Relaxed surfaces of V7Si16 (F222)

Miller indices refer to the conventional cell with roughly a = 4.5 Å, b = 7.8 Å, c = 67.1 Å. A slab's termination, or an adsorbate's site, needn't be the most stable one. Unless it was free, the lattice is the bulk crystal's, which may come from another functional.

A (139) slab (160 Si and 70 V atoms, net moment 4.4 μB), relaxed in r2SCAN with the first 89 atoms held:
230
Lattice="7.8472 0 0 -2.0041 35.0247 0 0 0 25.4844" pbc="T T F"
V -0.038 5.651 10.725
Si 5.209 5.66 10.7
Si 4.502 25.257 10.726
Si 2.563 5.644 10.751
Si -0.701 25.233 10.807
V 1.901 25.219 10.759
V -0.066 29.602 10.908
Si 2.585 29.601 10.908
Si 5.131 29.601 10.907
Si -0.709 33.973 11.025
V 1.891 33.967 11.051
Si 4.492 33.958 11.077
Si 6.439 22.85 11.175
Si 1.296 22.824 11.259
V 3.867 22.956 11.253
Si 0.58 27.245 11.398
Si 3.222 27.259 11.353
V 5.824 27.263 11.379
V -0.047 16.333 11.605
Si 5.124 16.457 11.626
Si 2.629 16.448 11.656
Si -0.577 20.594 11.717
Si 4.397 20.595 11.717
Si 6.483 9.697 11.922
Si 1.289 9.68 11.979
V 3.886 9.688 11.95
Si -0.74 14.042 12.1
Si 4.579 14.047 12.083
V 1.919 14.071 12.099
Si 1.196 18.399 12.116
Si 2.571 2.986 12.249
V -0.028 2.979 12.276
Si 5.22 2.97 12.303
Si 6.557 18.335 12.328
Si 0.653 7.341 12.418
Si 3.204 7.34 12.42
V 5.853 7.342 12.419
Si 5.208 11.716 12.541
V -0.038 11.699 12.56
Si 2.564 11.702 12.586
Si -0.7 31.284 12.629
V 1.901 31.292 12.601
Si 4.501 31.301 12.574
V 1.938 0.63 12.744
Si 4.587 0.631 12.745
Si 7.137 0.631 12.745
Si 1.295 5.004 12.863
V 3.895 4.995 12.888
Si 6.496 4.988 12.914
Si 0.588 24.601 12.889
V 5.834 24.562 12.921
Si 3.232 24.577 12.97
Si -1.329 28.945 13.071
Si 1.216 28.945 13.069
V 3.867 28.946 13.07
Si 0.578 33.302 13.239
Si 3.224 33.317 13.188
V 5.824 33.311 13.214
Si 2.525 22.194 13.337
Si 5.229 22.168 13.422
V -0.047 22.3 13.415
Si -0.693 26.603 13.516
V 1.91 26.607 13.541
Si 4.513 26.589 13.561
V 3.886 15.677 13.767
Si 1.21 15.801 13.788
Si 6.562 15.792 13.819
Si 0.483 19.938 13.879
Si 3.356 19.938 13.88
V -0.028 9.032 14.113
Si 2.569 9.041 14.084
Si 5.222 9.024 14.142
Si 0.665 13.391 14.245
Si 3.193 13.386 14.262
V 5.853 13.415 14.262
Si 5.129 17.743 14.278
V 3.905 2.322 14.439
Si 6.504 2.33 14.411
Si 1.306 2.313 14.465
Si 2.643 17.679 14.491
V 1.938 6.685 14.582
Si 4.586 6.685 14.58
Si 7.138 6.684 14.583
V 3.895 11.043 14.723
Si 6.497 11.046 14.748
Si 1.293 11.06 14.704
Si 0.587 30.645 14.737
Si 3.233 30.628 14.791
V 5.834 30.636 14.764
Si 2.793 17.547 7.204
Si 5.216 17.466 7.301
V -0.015 17.636 7.399
Si 6.574 10.968 7.58
Si 1.324 10.915 7.701
Si -0.695 15.282 7.74
Si 4.292 15.253 7.677
Si -1.257 21.975 7.743
V 3.915 10.943 7.755
V 1.825 15.385 7.844
Si 2.657 4.27 7.913
Si 5.253 4.222 8.025
Si 3.266 8.55 8.045
Si 0.387 8.671 8.017
V -0.007 4.254 8.079
Si 2.537 13.007 8.138
Si 6.688 19.64 8.122
V 5.765 8.716 8.153
Si 5.201 12.969 8.181
Si 4.585 32.586 8.243
Si 4.324 1.968 8.345
V -0.025 12.965 8.298
Si 7.203 1.851 8.375
Si 1.363 19.383 8.422
Si -0.664 32.537 8.353
V 1.924 32.57 8.405
V 1.854 2.011 8.478
Si 1.29 6.278 8.493
Si 6.452 6.308 8.466
V 3.906 6.266 8.641
Si 3.263 25.829 8.646
Si 0.657 25.916 8.553
V 5.85 25.902 8.708
Si 1.287 30.173 8.717
Si -1.593 30.286 8.687
V 3.789 30.331 8.813
Si 0.535 34.627 8.791
Si 3.216 34.593 8.823
Si 2.394 23.466 8.999
V 5.835 34.583 8.965
Si 5.262 23.495 9.105
V -0.097 23.64 9.082
Si 4.461 27.928 9.134
Si 3.876 21.521 9.226
Si -0.69 27.928 9.177
V 1.929 27.886 9.292
V 3.914 16.971 9.472
Si 6.487 17.042 9.467
Si 1.232 17.086 9.499
Si 0.258 21.231 9.542
Si 5.005 19.163 9.746
Si 2.557 10.302 9.754
V -0.033 10.354 9.826
Si 5.226 10.352 9.845
Si 0.628 14.692 9.936
Si 3.145 14.679 9.906
V 5.806 14.665 9.883
Si 6.483 3.605 10.079
Si 1.303 3.646 10.168
V 3.895 3.646 10.153
V 1.891 7.956 10.19
Si 7.101 7.987 10.215
Si 4.563 8.006 10.26
Si 1.314 12.374 10.342
V 3.882 12.345 10.39
Si 6.494 12.357 10.427
Si 2.716 18.949 10.388
Si 0.57 31.931 10.408
V 5.824 1.248 10.516
Si 3.186 1.279 10.539
Si 3.23 31.96 10.499
V 5.824 31.964 10.485
Si 0.65 1.297 10.584
Si -1.346 34.99 14.906
V 5.831 0.017 14.975
V -0.017 4.324 15.004
Si 5.237 4.326 14.99
Si 4.536 23.967 15.047
Si 1.19 35.01 14.951
Si 2.575 4.359 15.082
V 1.923 23.927 15.112
Si -0.645 23.945 15.163
Si 2.577 28.289 15.23
V -0.101 28.335 15.294
Si 5.115 28.306 15.277
Si -0.682 32.642 15.32
V 1.91 32.645 15.335
Si 4.499 32.684 15.407
Si 6.457 21.619 15.506
V 3.867 21.734 15.597
Si 3.248 25.945 15.635
Si 1.344 21.51 15.668
Si 0.594 26.002 15.735
V 5.845 25.956 15.668
Si 5.014 19.588 15.811
V 0.022 15.016 15.877
Si 2.57 15.064 15.947
Si -0.392 19.34 15.934
Si 5.204 15.092 15.97
V 3.922 8.415 16.198
Si 1.323 8.364 16.329
Si 6.471 8.354 16.359
Si -0.653 12.748 16.441
V 1.864 12.692 16.36
Si 1.3 17.141 16.377
V -0.002 1.705 16.524
Si 4.383 12.733 16.473
Si 6.703 17.018 16.568
Si 2.547 1.663 16.699
Si 5.226 1.698 16.666
V 5.793 5.955 16.676
Si 0.412 6.004 16.803
Si 3.291 6.126 16.778
V 0.012 10.389 16.768
Si 5.269 10.449 16.821
Si 2.644 10.392 16.934
V 1.928 30.03 16.85
Si -0.686 30.011 17.002
Si 4.469 29.985 17.03
V -0.139 34.277 17.013
V 3.932 3.722 17.085
Si 1.343 3.752 17.137
Si 2.332 34.323 17.144
Si 5.21 34.437 17.117
Si 6.595 3.702 17.249
V 5.853 23.291 17.181
Si 0.571 23.322 17.311
V 3.769 27.575 17.338
Si 3.262 23.372 17.355
V 5.858 32.036 17.409
Si 6.252 27.633 17.491
Si 1.26 27.773 17.461
Si 3.27 32.073 17.462
Si 0.673 32.022 17.576
V -0.103 20.962 17.739
V 1.955 25.405 17.74
Si 2.509 21.123 17.847
Si -0.654 25.389 17.799
Si 4.924 20.956 17.854
Si 4.621 25.33 17.909
Si 0.195 18.464 18.037

A (137) slab (160 Si and 70 V atoms, net moment 9.2 μB), relaxed in r2SCAN with the first 92 atoms held:
230
Lattice="7.8472 0 0 1.9289 34.4365 0 0 0 25.4812" pbc="T T F"
Si 2.564 11.311 10.749
Si 5.208 11.321 10.704
V 7.81 11.305 10.724
Si 7.155 26.24 10.741
Si 2.525 21.828 10.84
V 1.91 26.245 10.767
Si 4.513 26.229 10.787
Si 0.653 6.948 10.855
Si 3.204 6.947 10.858
V 5.853 6.948 10.857
Si 5.229 21.808 10.926
V 7.8 21.94 10.912
Si 2.571 2.59 10.96
Si 5.22 2.577 11.015
V 7.819 2.585 10.988
Si 1.295 4.642 11.446
V 3.895 4.635 11.472
Si 6.496 4.63 11.498
Si 3.356 19.612 11.523
Si 8.33 19.612 11.523
V 1.938 0.27 11.603
Si 4.587 0.271 11.603
Si 7.137 0.271 11.603
V 3.886 15.352 11.679
Si 1.21 15.477 11.692
Si 6.562 15.469 11.723
V 5.834 30.343 11.734
Si 8.434 30.351 11.706
Si 3.233 30.337 11.762
Si 5.129 17.446 12.059
V 1.91 32.397 12.218
Si 4.511 32.389 12.244
Si 7.157 32.402 12.192
Si 3.193 13.096 12.317
V 5.853 13.125 12.314
Si 8.512 13.1 12.299
Si 2.643 17.395 12.275
Si 2.604 28.03 12.35
Si 5.149 28.031 12.348
V 7.8 28.031 12.349
Si 2.569 8.749 12.412
V 7.819 8.741 12.441
Si 4.521 23.684 12.441
Si 5.222 8.735 12.47
V 1.919 23.647 12.476
Si 7.165 23.665 12.523
Si 1.293 10.802 12.903
V 3.895 10.786 12.923
Si 6.497 10.792 12.948
Si 3.24 25.721 12.941
Si 6.458 21.309 13.04
V 5.843 25.726 12.966
Si 8.446 25.71 12.987
V 1.938 6.429 13.056
Si 4.586 6.428 13.055
Si 7.138 6.428 13.057
Si 1.314 21.289 13.125
V 3.886 21.421 13.111
Si 1.306 2.058 13.215
V 3.905 2.066 13.187
Si 6.504 2.071 13.16
Si 5.228 4.123 13.646
Si 2.582 4.111 13.697
V 7.828 4.116 13.671
Si 4.416 19.093 13.722
Si 7.289 19.092 13.723
Si 2.601 34.189 13.802
Si 5.152 34.189 13.802
V 7.8 34.188 13.802
V 7.819 14.833 13.878
Si 2.648 14.95 13.922
Si 5.143 14.957 13.891
V 1.919 29.824 13.933
Si 4.52 29.832 13.906
Si 7.166 29.818 13.961
Si 1.215 16.927 14.259
Si 3.243 31.883 14.392
V 5.843 31.877 14.418
Si 8.444 31.87 14.444
V 1.938 12.606 14.514
Si 4.598 12.581 14.499
Si 7.126 12.577 14.516
Si 6.576 16.876 14.474
V 3.886 27.512 14.549
Si 6.537 27.511 14.549
Si 9.082 27.512 14.548
V 3.905 8.222 14.64
Si 6.502 8.23 14.611
Si 8.454 23.165 14.64
Si 1.307 8.216 14.67
Si 3.251 23.146 14.723
V 5.853 23.128 14.675
Si 1.317 16.091 7.236
Si 6.716 16.26 7.235
Si 8.468 31.347 7.329
V 3.921 16.374 7.408
Si 3.261 31.302 7.391
V 5.853 31.369 7.477
Si 3.228 14.028 7.84
Si 8.201 13.964 7.796
Si 4.462 33.401 7.832
Si 7.102 33.447 7.831
Si 5.213 28.999 7.921
Si 2.326 29.082 7.87
V 1.888 33.329 7.906
Si 2.659 9.741 7.999
V 5.746 14.135 7.986
V 7.701 29.131 8.013
Si 5.251 9.689 8.12
Si 7.188 24.629 8.143
Si 4.597 24.701 8.05
V 7.844 9.72 8.174
V 1.943 24.686 8.2
Si 5.269 18.218 8.3
Si 2.731 18.238 8.357
Si 1.288 11.773 8.466
Si 6.459 11.795 8.45
Si 3.218 26.734 8.508
Si 8.389 26.745 8.479
Si 7.195 7.357 8.63
Si 4.317 7.478 8.596
V 3.906 11.776 8.592
V 5.858 26.733 8.647
V 1.852 7.537 8.72
Si 1.394 22.273 8.711
Si 6.303 22.353 8.676
Si 1.354 3.102 8.813
Si 6.582 3.089 8.757
V 3.86 22.489 8.782
V 3.934 3.12 8.898
Si 7.725 20.454 8.91
Si 2.55 5.173 9.192
Si 5.25 5.16 9.214
Si 3.956 20.099 9.202
Si 0.561 0.835 9.324
Si 3.314 0.764 9.323
V 5.864 0.79 9.4
V 7.843 5.128 9.361
Si 2.617 15.855 9.437
V 7.834 15.794 9.492
Si 5.184 15.944 9.522
Si 4.486 30.826 9.501
V 1.907 30.88 9.567
Si 7.156 30.87 9.596
Si 3.242 32.933 9.987
V 5.815 32.884 10.024
V 1.877 13.572 10.068
Si 4.553 13.599 10.114
Si 7.064 13.576 10.093
V 3.838 28.508 10.086
Si 9.047 28.536 10.108
Si 8.424 32.909 10.052
Si 6.484 9.235 10.212
Si 1.195 17.784 10.152
Si 6.642 17.877 10.222
Si 8.441 24.186 10.249
Si 6.509 28.558 10.162
Si 1.305 9.273 10.304
V 3.894 9.274 10.286
V 5.839 24.208 10.314
Si 3.26 24.194 10.352
V 7.836 10.249 15.074
Si 2.578 10.289 15.141
Si 5.238 10.259 15.063
V 1.939 25.204 15.125
Si 7.185 25.186 15.109
Si 4.533 25.221 15.186
Si 0.658 5.9 15.252
Si 3.198 5.919 15.299
V 5.832 5.953 15.319
Si 5.194 20.829 15.311
Si 2.56 20.857 15.314
Si 2.604 1.541 15.373
Si 5.27 1.527 15.449
V 7.839 1.552 15.4
V 7.791 20.953 15.474
Si 1.095 18.842 15.561
Si 1.332 3.58 15.805
V 3.923 3.584 15.827
Si 6.511 3.637 15.894
Si 3.589 18.602 15.972
V 5.852 29.327 16.039
Si 6.522 33.635 16.023
V 3.887 33.663 16.006
Si 9.095 33.695 16.037
V 3.982 14.326 16.068
Si 6.525 14.372 16.098
Si 2.769 16.364 16.092
Si 1.265 14.324 16.157
Si 3.257 29.322 16.196
Si 8.41 29.298 16.204
Si 5.222 16.529 16.379
V 1.923 31.379 16.539
V 5.785 12.007 16.638
Si 3.27 12.097 16.729
V 7.719 26.948 16.684
Si 7.206 31.32 16.672
Si 4.556 31.357 16.686
V 7.849 7.732 16.761
Si 8.277 12.033 16.767
V 1.955 22.754 16.802
Si 2.346 27.016 16.817
Si 5.215 27.112 16.774
Si 2.548 7.7 16.939
Si 5.238 7.726 16.91
Si 4.503 22.735 16.9
Si 7.275 22.814 17.008
Si 1.345 9.811 17.238
V 3.941 9.762 17.191
Si 6.587 9.773 17.35
Si 3.314 24.827 17.309
V 5.9 24.792 17.252
V 1.862 5.313 17.401
Si 8.589 24.806 17.427
V 3.943 1.059 17.525
Si 4.335 5.37 17.54
Si 7.206 5.486 17.501
V 3.899 20.418 17.493
Si 6.236 20.656 17.469
Si 1.317 0.999 17.628
Si 7.783 18.859 17.596
Si 6.513 1.052 17.677
Si 1.442 20.639 17.818
V 7.893 3.12 17.927
Si 5.199 18.405 17.912
Si 5.286 3.157 17.985
Si 2.692 3.096 18.092
V 7.818 33.169 18.147
Si 2.63 33.062 18.243
Si 5.152 33.225 18.283

A (137) slab (160 Si and 70 V atoms, net moment 7.1 μB), relaxed in r2SCAN with the first 92 atoms held:
230
Lattice="7.8472 0 0 1.9289 34.4365 0 0 0 25.5567" pbc="T T F"
Si 2.527 13.387 10.904
Si 5.17 13.397 10.859
V 7.772 13.382 10.879
V 1.872 28.322 10.922
Si 4.475 28.306 10.943
Si 7.117 28.316 10.897
Si 0.616 9.024 11.011
Si 3.167 9.023 11.013
V 5.815 9.024 11.012
Si 2.487 23.905 10.996
Si 2.533 4.666 11.116
V 7.781 4.661 11.143
Si 5.191 23.884 11.081
V 7.763 24.016 11.067
Si 5.182 4.653 11.171
Si 1.257 6.719 11.602
V 3.858 6.711 11.627
Si 6.458 6.706 11.653
Si 3.318 21.688 11.679
Si 8.293 21.688 11.678
V 1.901 2.346 11.758
Si 4.549 2.347 11.758
Si 7.099 2.347 11.758
V 3.848 17.428 11.834
Si 1.172 17.553 11.847
Si 6.524 17.545 11.878
Si 3.195 32.414 11.917
V 5.796 32.419 11.889
Si 8.397 32.427 11.862
Si 5.091 19.522 12.215
Si 5.19 0.041 12.348
Si 2.544 0.029 12.4
V 7.791 0.036 12.374
Si 2.605 19.471 12.43
Si 3.156 15.172 12.472
V 5.815 15.201 12.47
Si 8.474 15.176 12.455
Si 2.566 30.106 12.505
Si 5.112 30.107 12.504
V 7.763 30.107 12.505
Si 2.532 10.825 12.567
Si 5.184 10.811 12.626
V 7.781 10.817 12.596
V 1.882 25.723 12.631
Si 4.483 25.76 12.596
Si 7.128 25.741 12.679
Si 1.256 12.878 13.059
V 3.858 12.863 13.079
Si 6.46 12.868 13.104
Si 3.203 27.797 13.096
V 5.805 27.803 13.122
Si 8.408 27.787 13.142
V 1.901 8.505 13.211
Si 4.549 8.505 13.21
Si 7.1 8.504 13.213
Si 6.42 23.386 13.195
V 3.867 4.142 13.343
Si 6.466 4.147 13.315
Si 9.124 23.365 13.281
V 3.848 23.497 13.267
Si 1.268 4.134 13.37
Si 5.19 6.199 13.801
V 7.791 6.192 13.827
Si 2.544 6.187 13.853
Si 4.379 21.169 13.878
Si 7.251 21.169 13.878
Si 0.635 1.828 13.958
Si 3.185 1.828 13.958
V 5.834 1.827 13.958
V 7.781 16.909 14.034
Si 5.105 17.034 14.047
Si 2.61 17.026 14.078
V 1.882 31.9 14.089
Si 4.483 31.908 14.061
Si 7.128 31.895 14.117
Si 1.177 19.003 14.414
Si 3.205 33.959 14.547
Si 6.538 18.952 14.63
Si 8.406 33.947 14.599
V 5.805 33.954 14.573
V 1.901 14.682 14.669
Si 4.56 14.657 14.654
Si 7.089 14.653 14.672
V 3.848 29.588 14.704
Si 6.499 29.587 14.705
Si 9.045 29.588 14.703
Si 1.27 10.292 14.825
V 3.867 10.298 14.796
Si 6.465 10.306 14.767
V 5.815 25.204 14.83
Si 8.416 25.241 14.796
Si 3.213 25.222 14.878
Si 7.1 3.313 7.281
Si 4.576 3.488 7.324
V 1.918 3.374 7.416
Si 6.686 18.363 7.368
Si 1.262 18.283 7.466
Si 8.504 33.441 7.471
V 3.875 18.467 7.554
Si 2.624 22.821 7.63
Si 3.254 33.384 7.576
V 5.861 33.427 7.632
Si 2.55 1.056 7.88
Si 5.202 1.106 7.932
V 7.825 1.044 8.034
Si 3.196 16.138 8.043
Si 8.179 16.104 7.981
Si 2.302 31.172 8.019
V 5.714 16.247 8.141
Si 2.728 20.512 8.15
Si 5.177 31.068 8.065
Si 2.615 11.828 8.158
Si 4.562 26.791 8.191
V 7.679 31.224 8.159
Si 5.211 11.777 8.278
V 7.804 11.815 8.327
Si 7.159 26.714 8.305
V 1.897 26.782 8.356
Si 5.25 20.276 8.461
Si 1.241 13.861 8.628
Si 6.418 13.89 8.603
Si 8.352 28.834 8.625
Si 4.284 9.556 8.749
Si 3.19 28.816 8.671
Si 7.161 9.459 8.789
V 3.865 13.863 8.753
Si 6.288 24.384 8.794
V 5.823 28.82 8.798
Si 1.296 5.225 8.888
Si 6.488 5.188 8.875
V 1.818 9.617 8.879
Si 9.15 24.422 8.904
V 3.795 24.563 8.862
V 3.86 5.165 9.026
Si 7.772 22.448 9.146
Si 2.496 7.253 9.349
Si 5.185 7.222 9.368
Si 3.196 2.845 9.525
Si 0.622 2.905 9.538
V 7.782 7.219 9.517
Si 4.144 22.186 9.468
V 5.835 2.876 9.557
V 7.807 17.931 9.666
Si 2.532 18.001 9.656
Si 5.124 18.052 9.686
Si 4.479 32.906 9.667
V 1.891 32.954 9.734
Si 8.896 20.136 9.803
Si 7.146 32.959 9.754
Si 1.305 0.576 10.109
V 3.875 0.551 10.16
Si 6.488 0.56 10.187
V 1.852 15.657 10.221
Si 7.037 15.674 10.244
V 3.806 30.589 10.241
Si 4.523 15.688 10.272
Si 6.479 30.64 10.31
Si 9.017 30.62 10.259
Si 6.445 11.317 10.367
V 3.856 11.352 10.44
Si 6.605 19.965 10.449
Si 8.394 26.29 10.436
Si 1.266 11.352 10.458
V 5.806 26.249 10.451
Si 3.223 26.268 10.498
Si 5.202 12.335 15.221
V 7.796 12.322 15.23
Si 7.14 27.258 15.249
Si 2.538 12.363 15.293
V 1.891 27.268 15.277
Si 4.487 27.302 15.345
Si 0.615 7.979 15.402
Si 2.504 22.928 15.397
Si 2.536 3.626 15.507
V 7.775 3.652 15.537
Si 3.155 8 15.452
V 5.791 8.03 15.472
V 7.76 23.053 15.48
Si 5.203 3.604 15.572
Si 5.24 22.837 15.563
Si 8.904 20.929 15.837
Si 1.266 5.666 15.963
V 3.865 5.656 15.992
Si 3.504 20.688 15.965
Si 6.443 5.713 16.06
V 1.911 1.309 16.163
Si 4.458 1.265 16.239
Si 7.208 1.335 16.239
V 3.917 16.382 16.18
V 5.833 31.407 16.2
Si 6.47 16.431 16.251
Si 1.249 16.464 16.268
Si 3.238 31.376 16.348
Si 8.384 31.361 16.372
Si 5.204 18.531 16.551
V 1.92 33.416 16.663
Si 7.187 33.435 16.745
V 5.751 14.083 16.795
Si 2.76 18.422 16.753
V 7.681 28.992 16.841
Si 4.569 33.448 16.804
V 7.807 9.808 16.915
Si 8.262 14.126 16.9
Si 3.238 14.161 16.878
Si 5.171 29.195 16.941
V 1.899 24.71 16.956
Si 2.311 29.059 16.976
Si 2.507 9.779 17.095
Si 5.191 9.8 17.063
Si 4.459 24.751 17.063
Si 7.153 24.802 17.125
V 3.902 11.836 17.346
Si 1.303 11.888 17.393
Si 3.241 26.842 17.447
V 5.847 26.853 17.389
V 1.81 7.402 17.548
Si 6.545 11.845 17.504
Si 7.167 7.546 17.645
Si 8.516 26.788 17.557
Si 1.215 3.09 17.73
Si 6.423 3.137 17.727
V 3.848 3.207 17.653
Si 4.284 7.452 17.69
V 3.793 22.426 17.664
Si 8.82 22.432 17.786
Si 6.402 22.587 17.761
V 7.811 5.17 18.083
Si 4.1 19.96 18.123
Si 2.581 5.187 18.232
Si 5.219 5.233 18.169

A (135) slab (160 Si and 70 V atoms, net moment 8.3 μB), relaxed in r2SCAN with the first 83 atoms held:
230
Lattice="7.8472 0 0 -1.9853 33.9887 0 0 0 25.6027" pbc="T T F"
Si 1.177 18.194 10.822
Si 0.569 24.444 10.799
V 5.815 24.41 10.836
Si 3.213 24.43 10.883
Si 5.19 5.378 11.039
Si 6.538 18.157 11.041
V -0.056 5.372 11.065
Si 2.544 5.369 11.091
Si -0.711 26.509 11.166
V 1.891 26.516 11.192
Si 4.494 26.501 11.213
Si 4.56 13.873 11.343
Si -0.759 13.87 11.361
V 1.901 13.899 11.356
Si 0.635 1.026 11.478
Si 3.185 1.026 11.478
V 5.834 1.025 11.478
Si 2.506 22.113 11.551
Si 5.21 22.099 11.637
V -0.066 22.229 11.615
Si 6.465 9.538 11.737
Si 1.27 9.528 11.796
V 3.867 9.532 11.766
Si 0.568 30.673 11.863
Si 3.214 30.664 11.92
V 5.815 30.668 11.891
V -0.056 11.605 12.116
Si 2.546 11.611 12.14
Si 5.189 11.619 12.095
V 1.891 32.748 12.242
Si -0.709 32.752 12.216
Si 4.492 32.743 12.268
Si 0.464 19.945 12.375
Si 3.337 19.945 12.376
Si 0.635 7.264 12.528
Si 3.186 7.264 12.531
V 5.834 7.265 12.53
V -0.066 28.401 12.655
Si 2.585 28.4 12.656
Si 5.131 28.4 12.654
V 3.867 15.704 12.807
Si 1.191 15.83 12.812
Si 6.543 15.824 12.843
V -0.047 2.919 12.943
Si 2.552 2.923 12.915
Si 5.201 2.914 12.971
Si 4.502 24.068 13.028
Si 5.11 17.818 13.051
V 1.901 24.034 13.065
Si -0.701 24.054 13.111
Si 1.276 5.002 13.267
V 3.877 4.997 13.293
Si 6.477 4.993 13.32
Si 2.624 17.781 13.269
Si 0.58 26.126 13.441
Si 3.222 26.134 13.395
V 5.824 26.14 13.42
Si 0.646 13.497 13.571
Si 3.174 13.494 13.589
V 5.834 13.523 13.585
V 1.919 0.649 13.706
Si 4.568 0.65 13.707
Si 7.118 0.65 13.707
Si 6.439 21.738 13.779
V 3.867 21.853 13.843
Si 1.296 21.723 13.866
V -0.047 9.157 13.995
Si 2.55 9.162 13.965
Si 5.203 9.152 14.024
Si -0.7 30.288 14.148
V 1.901 30.292 14.12
Si 4.501 30.298 14.092
Si 1.275 11.244 14.323
V 3.877 11.229 14.344
Si 6.479 11.236 14.369
Si 3.224 32.376 14.444
Si 0.578 32.367 14.497
V 5.824 32.373 14.47
Si -0.577 19.569 14.604
Si 4.397 19.569 14.604
V 1.919 6.889 14.758
Si 4.568 6.889 14.757
Si 7.119 6.888 14.76
Si 6.493 10.243 7.299
Si 1.283 10.19 7.366
V 3.877 10.26 7.45
Si 0.602 31.402 7.432
Si 3.241 31.355 7.497
V 5.832 31.429 7.579
Si 2.492 12.302 7.68
Si 5.125 12.352 7.662
V -0.081 12.253 7.767
Si -0.764 33.523 7.796
Si 4.442 33.475 7.796
V 1.868 33.412 7.88
Si 3.242 7.925 8.041
Si 0.354 8.013 7.993
V 5.73 8.076 8.128
Si 2.296 29.18 8.113
Si 2.675 20.845 8.188
Si 5.192 29.103 8.172
Si 6.626 16.353 8.27
V -0.17 29.241 8.259
V 3.798 16.451 8.378
Si 1.173 16.55 8.411
Si 2.639 3.642 8.458
Si 5.241 3.666 8.507
V -0.02 3.677 8.588
Si -0.174 21.047 8.643
Si -0.671 24.836 8.596
Si 4.571 24.855 8.552
Si 6.44 5.746 8.743
V 1.925 24.877 8.711
Si 1.274 5.715 8.769
Si 6.07 22.772 8.801
V 3.885 5.731 8.925
Si 2.585 18.579 8.947
Si 0.517 26.919 8.86
Si 3.2 26.914 8.906
Si 0.519 14.232 9.096
Si 3.264 14.181 9.058
V 5.828 14.202 9.126
Si 5.068 18.293 9.14
V 5.825 26.909 9.052
V 1.912 1.403 9.249
Si 4.452 1.447 9.176
Si 7.212 1.364 9.171
Si 1.362 22.597 9.415
V 3.761 22.662 9.358
Si 2.517 9.853 9.502
V -0.064 9.919 9.568
Si 5.187 9.908 9.597
Si 4.465 31.015 9.635
Si -0.713 31.065 9.728
V 1.887 31.074 9.698
V 3.843 11.934 9.9
Si 1.28 11.981 9.871
Si 6.455 11.966 9.933
Si 0.557 33.124 10.047
Si 3.224 33.146 9.98
V 5.796 33.096 10.02
Si 4.159 20.342 10.108
V 1.871 7.589 10.243
Si 4.541 7.647 10.312
Si 7.08 7.622 10.266
V 3.824 28.746 10.379
Si -1.351 28.793 10.442
Si 1.185 28.774 10.393
V -0.058 16.085 10.61
Si 2.562 16.145 10.574
Si 5.116 16.163 10.561
Si 6.632 20.379 10.597
Si 1.291 3.299 10.742
V 3.88 3.307 10.735
Si 6.47 3.286 10.67
Si -1.357 28.03 14.879
Si 1.18 28.047 14.915
V 3.811 28.086 14.946
Si 6.62 17.351 14.972
V 0.013 15.284 15.068
Si 5.131 15.318 15.061
Si 2.618 15.399 15.101
Si 1.32 2.524 15.233
V 3.889 2.549 15.184
Si 6.499 2.537 15.158
Si 0.587 23.722 15.232
V 5.823 23.758 15.269
Si 1.241 17.499 15.385
Si 3.255 23.727 15.359
V -0.025 4.6 15.472
Si 2.563 4.646 15.542
Si 5.229 4.597 15.454
Si -0.682 25.773 15.593
V 1.905 25.771 15.611
Si 4.494 25.833 15.683
Si 4.569 13.049 15.814
Si -0.704 13.084 15.824
V 1.915 13.061 15.781
V 5.851 0.271 15.938
Si 0.638 0.243 15.958
Si 3.21 0.307 15.967
Si 2.625 21.443 15.975
V 3.884 8.769 16.134
V -0.043 21.566 16.129
Si 5.185 21.582 16.085
Si 1.282 8.768 16.286
Si 6.436 8.75 16.301
V 5.817 29.942 16.257
Si 0.529 29.922 16.439
Si 3.208 29.974 16.425
V -0.042 10.83 16.487
Si 2.583 10.817 16.638
Si 5.247 10.803 16.639
V 1.892 32.025 16.624
Si -0.669 31.967 16.76
Si 4.531 32.013 16.77
V 5.769 6.423 16.926
Si 5.269 17.024 16.919
Si 3.994 19.065 16.908
Si 3.266 6.582 17.012
Si 0.202 19.163 16.988
Si 0.386 6.492 17.063
V -0.157 27.602 17.059
V 3.957 14.933 17.235
Si 2.802 17.021 17.213
Si 2.314 27.666 17.204
Si 5.189 27.765 17.152
V -0.005 2.198 17.334
Si 1.329 14.84 17.339
Si 6.602 14.989 17.296
Si 5.218 2.139 17.448
V 1.865 23.348 17.419
Si 2.561 2.199 17.49
Si -0.738 23.43 17.488
V 3.946 4.269 17.608
Si 4.465 23.377 17.624
Si 1.338 4.321 17.661
V 5.85 25.455 17.75
Si 6.589 4.26 17.768
Si 3.242 25.473 17.804
Si 6.261 20.444 17.878
Si 0.656 25.445 17.891
V 5.843 12.78 17.96
Si 1.506 20.843 18.007
Si 0.723 12.567 18.094
Si 3.171 12.745 18.107
V -0.052 33.906 18.108
V 3.91 21.066 18.174
Si 2.609 33.805 18.213
Si 5.125 33.983 18.246
